Relaxed structures from a DFT study of B on C's site at the threading edge (a-type) dislocation in SiC (P63mc)

They can include metastable forms and reference structures, such as a clean host or a free molecule. Learned potentials proposed many of the starting structures, and made any amorphous part.

The defect in the dipole's cell (BC239Si240, charge +1), relaxed in r2SCAN:
480
Lattice="13.9724 -16.1839 0.0157 16.7774 16.1839 -0.0009 0 0 10.0766" pbc="T T T"
Si 21.331 -8.534 0.014
Si 19.737 -5.729 0.015
Si 3.006 -3.277 0.006
Si 8.897 -3.329 0.01
Si 11.845 -3.197 0.008
Si 21.296 -2.846 0.011
Si 9.939 -0.521 0.006
Si 23.353 -0.285 0.025
Si 4.055 2.109 0.013
Si 7.652 2.102 0.024
Si 9.012 4.918 0.002
Si 16.813 13.041 0
Si 4.8 -0.778 0.078
Si 7.103 -0.8 0.111
Si 19.112 -0.242 0.069
C 5.952 -3.48 1.849
C 19.738 2.548 1.849
C 14.855 -13.966 1.9
C 13.502 -11.274 1.899
C 16.635 -11.31 1.909
C 10.437 -11.249 1.889
C 8.997 -8.6 1.884
C 12.039 -8.604 1.893
C 15.117 -8.588 1.902
C 18.235 -8.556 1.909
C 21.331 -8.524 1.913
C 7.48 -6.015 1.876
C 10.497 -5.963 1.888
C 13.524 -5.905 1.896
C 16.61 -5.843 1.901
C 19.757 -5.701 1.915
C 22.883 -5.713 1.912
C 8.896 -3.36 1.886
C 3.018 -3.274 1.887
C 11.842 -3.224 1.896
C 14.873 -3.168 1.898
C 18.002 -3.055 1.907
C 24.614 -3.067 1.907
C 4.666 -0.69 1.927
C 7.274 -0.749 1.941
C 1.835 -0.497 1.876
C 10.017 -0.54 1.885
C 12.948 -0.455 1.888
C 15.937 -0.397 1.887
C 26.549 -0.41 1.899
C 29.597 -0.445 1.898
C 23.481 -0.304 1.927
C 18.86 -0.135 1.859
C 4.118 2.094 1.897
C 7.515 2.063 1.905
C 10.778 2.22 1.892
C 13.876 2.298 1.879
C 25.516 2.314 1.877
C 28.528 2.252 1.892
C 16.845 2.397 1.856
C 22.601 2.458 1.868
C 5.824 4.822 1.895
C 8.979 4.897 1.902
C 12.102 4.982 1.89
C 15.159 5.035 1.878
C 24.195 5.016 1.879
C 18.163 5.091 1.873
C 21.185 5.118 1.878
C 22.723 7.638 1.877
C 10.464 7.691 1.895
C 13.563 7.7 1.886
C 16.614 7.708 1.881
C 19.652 7.68 1.877
C 21.197 10.206 1.874
C 18.176 10.321 1.882
C 12.054 10.393 1.888
C 15.138 10.373 1.885
C 16.816 13.026 1.887
C 13.764 13.062 1.889
C 21.371 -2.814 1.957
Si 13.226 -14.86 2.527
Si 11.93 -12.158 2.526
Si 15.026 -12.183 2.525
Si 10.503 -9.488 2.525
Si 13.566 -9.492 2.527
Si 16.671 -9.491 2.527
Si 19.789 -9.504 2.527
Si 8.996 -6.862 2.523
Si 5.945 -6.827 2.521
Si 12.024 -6.836 2.525
Si 15.086 -6.786 2.526
Si 18.203 -6.705 2.526
Si 21.317 -6.662 2.528
Si 4.445 -4.259 2.515
Si 7.449 -4.298 2.516
Si 10.411 -4.21 2.523
Si 13.399 -4.119 2.524
Si 16.49 -4.033 2.526
Si 26.14 -4.005 2.531
Si 22.949 -3.873 2.525
Si 19.692 -3.814 2.534
Si 5.964 -1.782 2.512
Si 8.711 -1.612 2.523
Si 3.186 -1.513 2.534
Si 11.553 -1.436 2.52
Si 14.531 -1.375 2.516
Si 17.618 -1.251 2.504
Si 24.941 -1.297 2.522
Si 28.018 -1.347 2.528
Si 5.74 0.955 2.468
Si 9.291 1.185 2.505
Si 2.383 1.251 2.505
Si 12.437 1.32 2.511
Si 15.467 1.383 2.505
Si 26.948 1.363 2.524
Si 18.376 1.517 2.48
Si 23.974 1.467 2.52
Si 4.217 3.912 2.502
Si 7.426 3.898 2.502
Si 10.595 4.023 2.51
Si 13.683 4.087 2.51
Si 16.697 4.148 2.505
Si 25.663 4.082 2.52
Si 22.657 4.212 2.523
Si 19.685 4.262 2.518
Si 8.928 6.731 2.516
Si 12.035 6.783 2.515
Si 15.102 6.804 2.515
Si 18.132 6.827 2.517
Si 21.182 6.835 2.522
Si 24.231 6.757 2.521
Si 19.664 9.404 2.52
Si 10.474 9.514 2.514
Si 13.588 9.482 2.516
Si 16.641 9.461 2.518
Si 15.26 12.142 2.518
Si 18.266 12.07 2.521
Si 17.068 14.801 2.516
Si 21.795 -0.965 2.624
Si 21.123 1.657 2.577
B 20.998 -0.009 4.2
C 5.95 -1.87 4.329
C 13.271 -14.866 4.426
C 11.95 -12.167 4.421
C 15.042 -12.187 4.425
C 10.511 -9.496 4.415
C 13.574 -9.5 4.423
C 16.676 -9.496 4.43
C 19.792 -9.518 4.437
C 8.998 -6.876 4.406
C 5.941 -6.837 4.401
C 12.024 -6.849 4.416
C 15.083 -6.795 4.426
C 18.2 -6.724 4.435
C 21.318 -6.681 4.44
C 4.438 -4.287 4.387
C 7.449 -4.33 4.392
C 10.407 -4.239 4.405
C 13.376 -4.136 4.419
C 16.47 -4.05 4.43
C 26.146 -4.006 4.434
C 19.683 -3.86 4.448
C 22.935 -3.878 4.446
C 8.742 -1.693 4.402
C 3.23 -1.535 4.407
C 11.517 -1.464 4.415
C 14.492 -1.4 4.411
C 28.065 -1.359 4.423
C 17.57 -1.297 4.4
C 24.983 -1.302 4.412
C 5.67 1.048 4.415
C 9.261 1.181 4.422
C 2.417 1.255 4.417
C 12.386 1.308 4.416
C 15.42 1.365 4.406
C 26.992 1.354 4.42
C 18.349 1.53 4.388
C 24.031 1.487 4.406
C 21.173 1.576 4.412
C 4.22 3.922 4.412
C 7.415 3.871 4.416
C 10.581 4.01 4.414
C 13.664 4.072 4.41
C 16.686 4.135 4.402
C 25.681 4.079 4.415
C 19.687 4.241 4.396
C 22.668 4.203 4.4
C 8.922 6.715 4.42
C 12.027 6.775 4.416
C 15.096 6.795 4.409
C 18.128 6.816 4.401
C 21.179 6.827 4.399
C 24.235 6.752 4.406
C 19.66 9.393 4.398
C 10.472 9.506 4.421
C 13.589 9.479 4.414
C 16.645 9.454 4.406
C 15.278 12.133 4.41
C 18.282 12.06 4.4
C 17.117 14.784 4.411
Si 14.889 -13.972 5.048
Si 13.519 -11.28 5.045
Si 16.641 -11.319 5.042
Si 10.456 -11.249 5.047
Si 9 -8.604 5.044
Si 12.042 -8.61 5.045
Si 15.116 -8.595 5.046
Si 18.23 -8.584 5.049
Si 7.476 -6.032 5.042
Si 10.491 -5.979 5.044
Si 13.511 -5.914 5.045
Si 16.592 -5.852 5.05
Si 5.948 -3.526 5.047
Si 8.887 -3.418 5.048
Si 3.044 -3.289 5.035
Si 11.81 -3.24 5.042
Si 14.83 -3.172 5.042
Si 4.785 -0.708 5.002
Si 12.896 -0.472 5.044
Si 15.906 -0.409 5.029
Si 18.941 -0.174 4.95
Si 23.633 -0.213 5.03
Si 7.504 2.016 5.039
Si 4.118 2.106 5.022
Si 10.754 2.208 5.037
Si 28.572 2.247 5.049
Si 13.848 2.277 5.036
Si 16.829 2.367 5.036
Si 22.635 2.482 5.046
Si 5.823 4.801 5.032
Si 8.971 4.863 5.028
Si 12.094 4.962 5.032
Si 15.152 5.016 5.033
Si 24.206 5.022 5.044
Si 18.155 5.077 5.036
Si 21.18 5.11 5.036
Si 22.718 7.632 5.041
Si 10.466 7.662 5.036
Si 13.566 7.688 5.035
Si 16.615 7.698 5.035
Si 19.649 7.672 5.037
Si 21.194 10.193 5.04
Si 18.186 10.314 5.036
Si 12.068 10.386 5.039
Si 15.153 10.364 5.037
Si 16.851 13.017 5.036
Si 13.803 13.058 5.036
Si 21.331 -8.56 5.052
Si 19.734 -5.787 5.059
Si 22.893 -5.78 5.063
Si 24.652 -3.056 5.064
Si 17.933 -3.043 5.056
Si 7.256 -1.017 5.098
Si 9.954 -0.56 5.064
Si 1.917 -0.506 5.058
Si 29.668 -0.451 5.055
Si 26.629 -0.406 5.052
Si 25.568 2.328 5.055
Si 19.72 2.521 5.05
Si 21.308 -3.229 5.154
C 14.873 -13.967 6.943
C 13.509 -11.269 6.935
C 16.632 -11.307 6.938
C 10.445 -11.243 6.932
C 9.005 -8.58 6.923
C 12.04 -8.595 6.932
C 15.116 -8.586 6.938
C 18.233 -8.575 6.947
C 7.482 -6.001 6.916
C 10.491 -5.947 6.925
C 13.516 -5.898 6.934
C 16.607 -5.849 6.944
C 5.949 -3.501 6.908
C 3.037 -3.284 6.904
C 8.864 -3.349 6.915
C 11.807 -3.218 6.926
C 14.848 -3.166 6.933
C 17.984 -3.072 6.946
C 24.599 -3.057 6.95
C 21.295 -2.834 6.95
C 5.128 -0.786 6.876
C 6.765 -0.808 6.891
C 2.037 -0.511 6.939
C 9.798 -0.546 6.941
C 12.861 -0.465 6.93
C 29.683 -0.451 6.942
C 15.899 -0.416 6.915
C 26.605 -0.415 6.938
C 18.932 -0.312 6.862
C 23.547 -0.326 6.895
C 4.113 2.113 6.926
C 7.586 2.092 6.936
C 10.795 2.231 6.932
C 13.875 2.292 6.925
C 25.531 2.311 6.937
C 28.551 2.251 6.937
C 16.87 2.357 6.918
C 22.638 2.542 6.9
C 19.75 2.567 6.905
C 5.833 4.799 6.934
C 8.996 4.904 6.924
C 12.11 4.987 6.924
C 15.168 5.028 6.92
C 18.164 5.106 6.913
C 24.21 5.053 6.921
C 21.186 5.166 6.902
C 10.468 7.689 6.93
C 13.567 7.705 6.925
C 16.616 7.719 6.918
C 19.648 7.702 6.912
C 22.724 7.666 6.915
C 21.194 10.218 6.912
C 18.181 10.332 6.915
C 12.052 10.401 6.931
C 15.146 10.382 6.923
C 16.846 13.03 6.919
C 13.78 13.067 6.924
C 21.332 -8.544 6.95
C 19.745 -5.742 6.955
C 22.875 -5.726 6.958
Si 4.575 -2.496 7.546
Si 17.296 0.585 7.539
Si 16.529 -13.111 7.571
Si 13.367 -13.045 7.569
Si 11.996 -10.364 7.566
Si 15.086 -10.388 7.567
Si 18.23 -10.433 7.57
Si 8.968 -10.312 7.566
Si 7.488 -7.713 7.563
Si 10.521 -7.701 7.565
Si 13.565 -7.688 7.566
Si 16.657 -7.67 7.568
Si 19.771 -7.62 7.577
Si 5.954 -5.185 7.563
Si 8.958 -5.094 7.567
Si 11.961 -5.002 7.563
Si 15.013 -4.962 7.565
Si 18.116 -4.882 7.569
Si 24.494 -4.861 7.573
Si 21.301 -4.802 7.597
Si 7.336 -2.545 7.57
Si 10.239 -2.328 7.564
Si 13.245 -2.253 7.561
Si 16.308 -2.191 7.563
Si 26.266 -2.187 7.571
Si 23.086 -2.067 7.558
Si 19.457 -2.035 7.561
Si 3.758 0.34 7.568
Si 8.084 0.337 7.586
Si 0.568 0.447 7.561
Si 11.228 0.453 7.567
Si 14.289 0.512 7.559
Si 28.222 0.486 7.572
Si 25.175 0.553 7.569
Si 22.32 0.85 7.551
Si 20.099 0.876 7.553
Si 5.843 2.926 7.57
Si 9.127 3.092 7.558
Si 12.281 3.192 7.556
Si 15.323 3.25 7.555
Si 27.088 3.182 7.571
Si 24.135 3.329 7.566
Si 18.252 3.375 7.558
Si 21.195 3.475 7.554
Si 7.39 5.772 7.556
Si 10.523 5.861 7.554
Si 13.618 5.915 7.554
Si 16.646 5.966 7.555
Si 19.66 5.987 7.558
Si 22.716 5.955 7.562
Si 21.188 8.507 7.559
Si 8.904 8.591 7.562
Si 12.024 8.597 7.556
Si 15.101 8.609 7.555
Si 18.143 8.588 7.556
Si 19.727 11.155 7.556
Si 13.638 11.286 7.555
Si 16.705 11.26 7.555
Si 18.424 13.899 7.556
Si 15.386 13.96 7.555
C 8.955 -10.311 9.448
C 7.491 -7.7 9.443
C 5.958 -5.154 9.434
C 8.975 -5.077 9.45
C 4.517 -2.481 9.428
C 7.393 -2.502 9.437
C 3.565 0.369 9.435
C 8.278 0.379 9.443
C 11.336 0.478 9.449
C 14.379 0.531 9.448
C 17.429 0.61 9.415
C 22.037 0.845 9.44
C 20.399 0.877 9.434
C 15.362 3.273 9.436
C 24.099 3.321 9.438
C 18.297 3.382 9.425
C 21.204 3.518 9.419
C 13.63 5.93 9.448
C 16.659 5.973 9.44
C 19.666 6.004 9.436
C 22.721 5.969 9.438
C 21.194 8.518 9.44
C 15.098 8.618 9.448
C 18.14 8.596 9.443
C 19.712 11.161 9.445
C 16.687 11.271 9.449
C 18.371 13.912 9.446
C 15.333 13.968 9.449
C 14.437 -15.724 9.46
C 16.498 -13.099 9.473
C 13.327 -13.037 9.463
C 11.981 -10.358 9.458
C 15.075 -10.38 9.468
C 18.231 -10.426 9.476
C 10.522 -7.695 9.453
C 13.568 -7.678 9.462
C 16.664 -7.661 9.469
C 19.775 -7.59 9.48
C 22.874 -7.566 9.479
C 11.979 -4.986 9.458
C 15.036 -4.949 9.463
C 18.139 -4.869 9.47
C 24.475 -4.849 9.471
C 21.305 -4.738 9.499
C 10.291 -2.303 9.453
C 13.301 -2.237 9.458
C 16.374 -2.182 9.465
C 26.209 -2.182 9.469
C 23.022 -2.069 9.467
C 19.557 -2.047 9.48
C 28.132 0.492 9.462
C 25.036 0.553 9.464
C 5.846 2.891 9.468
C 9.159 3.115 9.465
C 12.319 3.213 9.453
C 27.046 3.188 9.453
C 7.391 5.786 9.463
C 10.532 5.882 9.459
C 12.02 8.611 9.454
C 13.617 11.295 9.451
Si 14.824 -13.961 10.087
Si 13.489 -11.262 10.085
Si 16.615 -11.301 10.089
Si 10.426 -11.233 10.083
Si 8.997 -8.572 10.082
Si 12.035 -8.586 10.083
Si 15.11 -8.578 10.085
Si 18.23 -8.568 10.087
Si 7.482 -5.978 10.081
Si 10.499 -5.937 10.083
Si 13.526 -5.884 10.083
Si 16.613 -5.835 10.082
Si 22.882 -5.72 10.089
Si 5.949 -3.437 10.064
Si 14.887 -3.144 10.083
Si 18.021 -3.044 10.084
Si 24.576 -3.046 10.081
Si 1.907 -0.499 10.07
Si 12.952 -0.444 10.08
Si 16.009 -0.38 10.079
Si 26.514 -0.401 10.086
Si 29.603 -0.441 10.088
Si 10.851 2.245 10.078
Si 13.933 2.308 10.07
Si 25.477 2.323 10.076
Si 28.502 2.26 10.084
Si 16.925 2.371 10.056
Si 22.568 2.525 10.067
Si 19.815 2.555 10.059
Si 5.832 4.798 10.073
Si 12.132 4.998 10.074
Si 15.187 5.04 10.069
Si 18.186 5.11 10.073
Si 24.19 5.053 10.078
Si 21.188 5.185 10.082
Si 10.477 7.697 10.074
Si 13.574 7.712 10.072
Si 16.622 7.722 10.074
Si 19.653 7.716 10.078
Si 22.728 7.678 10.079
Si 21.2 10.239 10.078
Si 18.173 10.336 10.077
Si 12.05 10.407 10.071
Si 15.139 10.388 10.074
Si 13.751 13.076 10.074

The defect in the perfect supercell (BC239Si240, charge -1), relaxed in r2SCAN:
480
Lattice="15.3883 -15.992 0 15.3883 15.992 0 0 0 10.0766" pbc="T T T"
Si 16.927 -13.308 0.009
Si 3.094 -0.01 0.009
Si 30.76 -0.01 0.01
C 13.85 -13.327 1.884
C 16.927 -13.304 1.912
C 12.311 -10.661 1.888
C 15.386 -10.653 1.887
C 18.468 -10.653 1.887
C 7.696 -7.998 1.888
C 10.773 -7.996 1.888
C 13.849 -7.992 1.888
C 16.927 -7.992 1.888
C 20.006 -7.992 1.888
C 6.159 -5.335 1.888
C 9.235 -5.332 1.888
C 12.311 -5.329 1.888
C 15.389 -5.328 1.888
C 18.466 -5.328 1.888
C 21.543 -5.329 1.888
C 24.619 -5.332 1.888
C 4.623 -2.672 1.887
C 7.698 -2.668 1.888
C 10.774 -2.665 1.888
C 13.851 -2.664 1.888
C 16.927 -2.664 1.888
C 20.004 -2.664 1.888
C 23.08 -2.665 1.888
C 26.156 -2.668 1.888
C 3.097 -0.012 1.912
C 6.163 -0.003 1.887
C 9.238 -0.001 1.888
C 12.313 0 1.888
C 15.389 0.001 1.888
C 18.465 0.001 1.888
C 21.541 0 1.888
C 24.617 -0.001 1.888
C 27.691 -0.003 1.887
C 30.757 -0.012 1.913
C 4.616 2.665 1.884
C 7.695 2.664 1.888
C 10.773 2.665 1.888
C 13.85 2.666 1.888
C 16.927 2.666 1.888
C 20.005 2.666 1.888
C 23.082 2.665 1.888
C 26.16 2.664 1.888
C 6.155 5.331 1.888
C 9.232 5.33 1.888
C 12.31 5.33 1.888
C 15.388 5.331 1.888
C 18.466 5.331 1.888
C 21.544 5.33 1.888
C 24.622 5.33 1.888
C 7.693 7.996 1.888
C 10.77 7.994 1.888
C 13.849 7.995 1.888
C 16.927 7.995 1.888
C 20.006 7.995 1.888
C 12.307 10.657 1.888
C 15.388 10.66 1.888
C 18.467 10.66 1.888
C 13.843 13.32 1.887
C 16.927 13.326 1.884
Si 15.393 -14.218 2.515
Si 13.854 -11.553 2.517
Si 16.927 -11.543 2.524
Si 9.235 -8.886 2.518
Si 12.313 -8.886 2.518
Si 15.388 -8.884 2.519
Si 18.466 -8.884 2.519
Si 21.542 -8.886 2.518
Si 7.696 -6.22 2.519
Si 10.773 -6.22 2.518
Si 13.85 -6.218 2.519
Si 16.927 -6.219 2.519
Si 20.005 -6.218 2.519
Si 23.081 -6.22 2.518
Si 6.156 -3.555 2.519
Si 9.234 -3.554 2.519
Si 12.311 -3.553 2.519
Si 15.389 -3.553 2.519
Si 18.466 -3.553 2.519
Si 21.543 -3.553 2.519
Si 24.62 -3.554 2.518
Si 1.539 -0.884 2.515
Si 4.623 -0.892 2.524
Si 7.696 -0.889 2.519
Si 10.773 -0.888 2.519
Si 13.85 -0.888 2.519
Si 16.927 -0.888 2.518
Si 20.004 -0.888 2.519
Si 23.082 -0.888 2.519
Si 26.159 -0.889 2.519
Si 29.232 -0.892 2.524
Si 3.073 1.774 2.515
Si 6.151 1.774 2.517
Si 9.231 1.776 2.518
Si 12.31 1.777 2.518
Si 15.388 1.778 2.518
Si 18.466 1.778 2.518
Si 21.544 1.777 2.518
Si 24.623 1.776 2.518
Si 27.704 1.774 2.517
Si 4.612 4.439 2.517
Si 7.691 4.44 2.518
Si 10.77 4.442 2.518
Si 13.849 4.443 2.518
Si 16.927 4.443 2.518
Si 20.005 4.443 2.518
Si 23.084 4.442 2.518
Si 26.163 4.44 2.518
Si 9.231 7.106 2.518
Si 12.31 7.108 2.518
Si 15.388 7.109 2.518
Si 18.466 7.109 2.518
Si 21.544 7.108 2.518
Si 10.771 9.772 2.519
Si 13.849 9.774 2.518
Si 16.927 9.776 2.518
Si 20.005 9.774 2.518
Si 12.31 12.437 2.519
Si 15.389 12.443 2.517
Si 18.466 12.443 2.517
C 15.387 -14.215 4.41
C 13.851 -11.549 4.413
C 16.927 -11.534 4.412
C 9.234 -8.886 4.413
C 12.311 -8.884 4.413
C 15.387 -8.879 4.413
C 18.467 -8.879 4.413
C 21.543 -8.884 4.413
C 7.697 -6.221 4.413
C 10.773 -6.22 4.413
C 13.85 -6.216 4.413
C 16.927 -6.216 4.413
C 20.005 -6.216 4.413
C 23.081 -6.22 4.413
C 6.16 -3.558 4.413
C 9.236 -3.555 4.413
C 12.312 -3.553 4.413
C 15.389 -3.552 4.413
C 18.466 -3.552 4.413
C 21.542 -3.553 4.413
C 24.618 -3.555 4.413
C 1.539 -0.891 4.41
C 4.63 -0.897 4.412
C 7.7 -0.89 4.413
C 10.775 -0.889 4.413
C 13.851 -0.888 4.413
C 16.927 -0.887 4.413
C 20.003 -0.888 4.413
C 23.079 -0.889 4.413
C 26.154 -0.89 4.413
C 29.224 -0.897 4.412
C 3.079 1.777 4.41
C 6.155 1.775 4.413
C 9.234 1.776 4.413
C 12.311 1.777 4.413
C 15.389 1.777 4.413
C 18.466 1.777 4.413
C 21.543 1.777 4.413
C 24.621 1.776 4.413
C 27.699 1.775 4.413
C 4.615 4.443 4.413
C 7.693 4.441 4.413
C 10.772 4.442 4.413
C 13.85 4.442 4.413
C 16.927 4.443 4.413
C 20.005 4.442 4.413
C 23.083 4.442 4.413
C 26.161 4.441 4.413
C 9.232 7.106 4.413
C 12.31 7.107 4.413
C 15.388 7.108 4.413
C 18.466 7.107 4.413
C 21.544 7.107 4.413
C 10.769 9.771 4.413
C 13.849 9.772 4.413
C 16.927 9.773 4.413
C 20.006 9.772 4.413
C 12.306 12.434 4.413
C 15.387 12.438 4.413
C 18.467 12.438 4.413
Si 13.855 -13.33 5.039
Si 16.927 -13.319 5.028
Si 12.315 -10.664 5.037
Si 15.39 -10.659 5.039
Si 18.464 -10.659 5.039
Si 7.696 -7.997 5.037
Si 10.774 -7.997 5.037
Si 13.85 -7.995 5.037
Si 16.927 -7.995 5.037
Si 20.004 -7.995 5.037
Si 6.157 -5.331 5.037
Si 9.234 -5.331 5.037
Si 12.311 -5.33 5.037
Si 15.389 -5.33 5.037
Si 18.466 -5.33 5.037
Si 21.543 -5.33 5.037
Si 24.62 -5.332 5.037
Si 4.62 -2.665 5.039
Si 7.695 -2.666 5.037
Si 10.772 -2.665 5.037
Si 13.85 -2.665 5.037
Si 16.927 -2.665 5.037
Si 20.005 -2.665 5.037
Si 23.082 -2.665 5.037
Si 26.159 -2.666 5.037
Si 3.084 -0.005 5.028
Si 6.156 -0.003 5.039
Si 9.233 -0.001 5.037
Si 12.311 0 5.037
Si 15.388 0.001 5.037
Si 18.466 0.001 5.037
Si 21.543 0 5.037
Si 24.621 -0.001 5.037
Si 27.698 -0.003 5.039
Si 4.611 2.662 5.039
Si 7.69 2.663 5.037
Si 10.77 2.665 5.037
Si 13.849 2.666 5.037
Si 16.927 2.666 5.037
Si 20.005 2.666 5.037
Si 23.084 2.665 5.037
Si 26.164 2.663 5.037
Si 6.151 5.328 5.037
Si 9.23 5.329 5.037
Si 12.309 5.331 5.037
Si 15.388 5.332 5.037
Si 18.466 5.332 5.037
Si 21.545 5.331 5.037
Si 24.624 5.329 5.037
Si 7.692 7.995 5.037
Si 10.77 7.995 5.037
Si 13.849 7.997 5.037
Si 16.927 7.999 5.037
Si 20.005 7.997 5.037
Si 12.309 10.661 5.037
Si 15.388 10.665 5.037
Si 18.466 10.665 5.037
Si 13.846 13.327 5.039
Si 16.927 13.333 5.039
Si 15.381 15.987 5.028
C 13.85 -13.328 6.928
C 16.927 -13.31 6.896
C 12.311 -10.661 6.926
C 15.386 -10.655 6.926
C 18.468 -10.655 6.926
C 7.695 -7.998 6.926
C 10.772 -7.996 6.926
C 13.848 -7.993 6.926
C 16.927 -7.992 6.926
C 20.006 -7.993 6.926
C 6.158 -5.334 6.926
C 9.235 -5.332 6.926
C 12.311 -5.329 6.926
C 15.388 -5.328 6.926
C 18.466 -5.328 6.926
C 21.543 -5.329 6.926
C 24.619 -5.332 6.926
C 4.621 -2.67 6.926
C 7.697 -2.667 6.926
C 10.774 -2.665 6.926
C 13.85 -2.664 6.926
C 16.927 -2.664 6.926
C 20.004 -2.664 6.926
C 23.08 -2.665 6.926
C 26.157 -2.667 6.926
C 3.092 -0.009 6.896
C 6.161 -0.002 6.926
C 9.237 0 6.926
C 12.312 0 6.926
C 15.389 0.001 6.926
C 18.465 0.001 6.926
C 21.541 0 6.926
C 24.617 0 6.926
C 27.693 -0.002 6.926
C 30.762 -0.009 6.896
C 4.615 2.664 6.927
C 7.694 2.665 6.926
C 10.772 2.665 6.926
C 13.85 2.666 6.926
C 16.927 2.666 6.926
C 20.004 2.666 6.926
C 23.082 2.665 6.926
C 26.16 2.665 6.926
C 6.155 5.331 6.926
C 9.233 5.33 6.926
C 12.31 5.33 6.926
C 15.388 5.331 6.926
C 18.466 5.331 6.926
C 21.544 5.33 6.926
C 24.622 5.33 6.926
C 7.693 7.996 6.926
C 10.77 7.994 6.926
C 13.849 7.995 6.926
C 16.927 7.996 6.926
C 20.005 7.995 6.926
C 12.308 10.658 6.926
C 15.388 10.661 6.926
C 18.466 10.661 6.926
C 13.845 13.321 6.926
C 16.927 13.327 6.927
Si 1.539 0.888 7.535
Si 12.316 -12.441 7.558
Si 15.396 -12.44 7.56
Si 18.458 -12.44 7.56
Si 10.774 -9.775 7.557
Si 13.851 -9.772 7.558
Si 16.927 -9.773 7.558
Si 20.003 -9.772 7.558
Si 9.234 -7.108 7.557
Si 12.311 -7.107 7.557
Si 15.388 -7.107 7.557
Si 18.466 -7.107 7.557
Si 21.543 -7.107 7.557
Si 4.618 -4.442 7.558
Si 7.695 -4.443 7.557
Si 10.772 -4.442 7.557
Si 13.85 -4.442 7.557
Si 16.927 -4.442 7.557
Si 20.005 -4.442 7.557
Si 23.082 -4.442 7.557
Si 26.159 -4.443 7.557
Si 3.08 -1.77 7.56
Si 6.155 -1.777 7.558
Si 9.233 -1.777 7.557
Si 12.311 -1.777 7.557
Si 15.388 -1.776 7.557
Si 18.466 -1.776 7.557
Si 21.543 -1.777 7.557
Si 24.621 -1.777 7.557
Si 27.699 -1.777 7.557
Si 4.611 0.882 7.56
Si 7.694 0.887 7.558
Si 10.772 0.888 7.557
Si 13.85 0.889 7.557
Si 16.927 0.889 7.557
Si 20.005 0.889 7.557
Si 23.082 0.888 7.557
Si 26.16 0.887 7.558
Si 29.243 0.882 7.56
Si 6.15 3.551 7.558
Si 9.23 3.552 7.557
Si 12.309 3.554 7.557
Si 15.388 3.555 7.557
Si 18.466 3.555 7.557
Si 21.545 3.554 7.557
Si 24.624 3.552 7.557
Si 7.692 6.217 7.557
Si 10.77 6.218 7.557
Si 13.849 6.22 7.557
Si 16.927 6.221 7.557
Si 20.005 6.22 7.557
Si 23.084 6.218 7.557
Si 9.232 8.884 7.557
Si 12.309 8.884 7.557
Si 15.388 8.887 7.557
Si 18.466 8.887 7.557
Si 21.545 8.884 7.557
Si 13.848 11.55 7.558
Si 16.927 11.555 7.558
Si 15.385 14.222 7.56
C 12.308 -12.437 9.452
C 15.376 -12.407 9.452
C 18.479 -12.407 9.452
C 10.771 -9.772 9.452
C 13.843 -9.76 9.452
C 16.927 -9.764 9.452
C 20.011 -9.76 9.452
C 9.234 -7.108 9.452
C 12.308 -7.103 9.452
C 15.388 -7.103 9.452
C 18.467 -7.103 9.452
C 21.546 -7.103 9.451
C 4.625 -4.455 9.452
C 7.697 -4.445 9.452
C 10.773 -4.441 9.451
C 13.85 -4.44 9.452
C 16.927 -4.44 9.452
C 20.005 -4.44 9.452
C 23.082 -4.441 9.452
C 26.157 -4.445 9.452
C 3.099 -1.804 9.452
C 6.163 -1.781 9.452
C 9.237 -1.777 9.452
C 12.312 -1.776 9.452
C 15.389 -1.776 9.451
C 18.465 -1.776 9.451
C 21.542 -1.776 9.452
C 24.617 -1.777 9.452
C 27.692 -1.782 9.452
B 1.539 0.888 9.454
C 4.65 0.883 9.452
C 7.709 0.887 9.452
C 10.778 0.888 9.451
C 13.852 0.889 9.451
C 16.927 0.889 9.451
C 20.003 0.889 9.451
C 23.076 0.889 9.451
C 26.145 0.887 9.452
C 29.204 0.883 9.452
C 6.158 3.555 9.452
C 9.235 3.554 9.452
C 12.312 3.554 9.451
C 15.389 3.554 9.451
C 18.466 3.554 9.451
C 21.543 3.554 9.451
C 24.62 3.554 9.452
C 7.695 6.22 9.452
C 10.771 6.217 9.451
C 13.849 6.218 9.451
C 16.927 6.218 9.451
C 20.005 6.218 9.451
C 23.083 6.217 9.451
C 9.232 8.884 9.452
C 12.308 8.879 9.451
C 15.388 8.882 9.452
C 18.466 8.882 9.452
C 21.547 8.879 9.451
C 13.841 11.536 9.452
C 16.927 11.546 9.452
C 15.367 14.188 9.452
Si 13.857 -13.331 10.069
Si 12.312 -10.662 10.075
Si 15.383 -10.653 10.073
Si 18.471 -10.654 10.074
Si 7.696 -7.998 10.075
Si 10.773 -7.997 10.075
Si 13.847 -7.992 10.075
Si 16.927 -7.995 10.075
Si 20.007 -7.992 10.075
Si 6.158 -5.336 10.075
Si 9.234 -5.331 10.075
Si 12.31 -5.329 10.075
Si 15.388 -5.33 10.075
Si 18.466 -5.33 10.075
Si 21.544 -5.329 10.075
Si 24.62 -5.331 10.075
Si 4.621 -2.675 10.073
Si 7.695 -2.666 10.075
Si 10.772 -2.665 10.075
Si 13.85 -2.665 10.075
Si 16.927 -2.665 10.075
Si 20.005 -2.665 10.075
Si 23.082 -2.665 10.075
Si 26.159 -2.666 10.075
Si 6.165 0 10.073
Si 9.238 0 10.075
Si 12.313 0.001 10.075
Si 15.389 0.001 10.075
Si 18.465 0.001 10.075
Si 21.542 0.001 10.075
Si 24.616 0 10.075
Si 27.689 0 10.073
Si 4.609 2.661 10.069
Si 7.693 2.664 10.074
Si 10.771 2.665 10.075
Si 13.85 2.666 10.075
Si 16.927 2.666 10.075
Si 20.005 2.666 10.075
Si 23.083 2.665 10.075
Si 26.162 2.664 10.074
Si 6.154 5.33 10.074
Si 9.232 5.329 10.075
Si 12.31 5.33 10.075
Si 15.388 5.331 10.075
Si 18.466 5.331 10.075
Si 21.544 5.33 10.075
Si 24.623 5.329 10.075
Si 7.693 7.995 10.075
Si 10.77 7.994 10.075
Si 13.849 7.996 10.075
Si 16.927 7.997 10.075
Si 20.005 7.996 10.075
Si 12.308 10.656 10.075
Si 15.388 10.662 10.074
Si 18.466 10.662 10.074
Si 13.845 13.317 10.073
Si 16.927 13.334 10.069
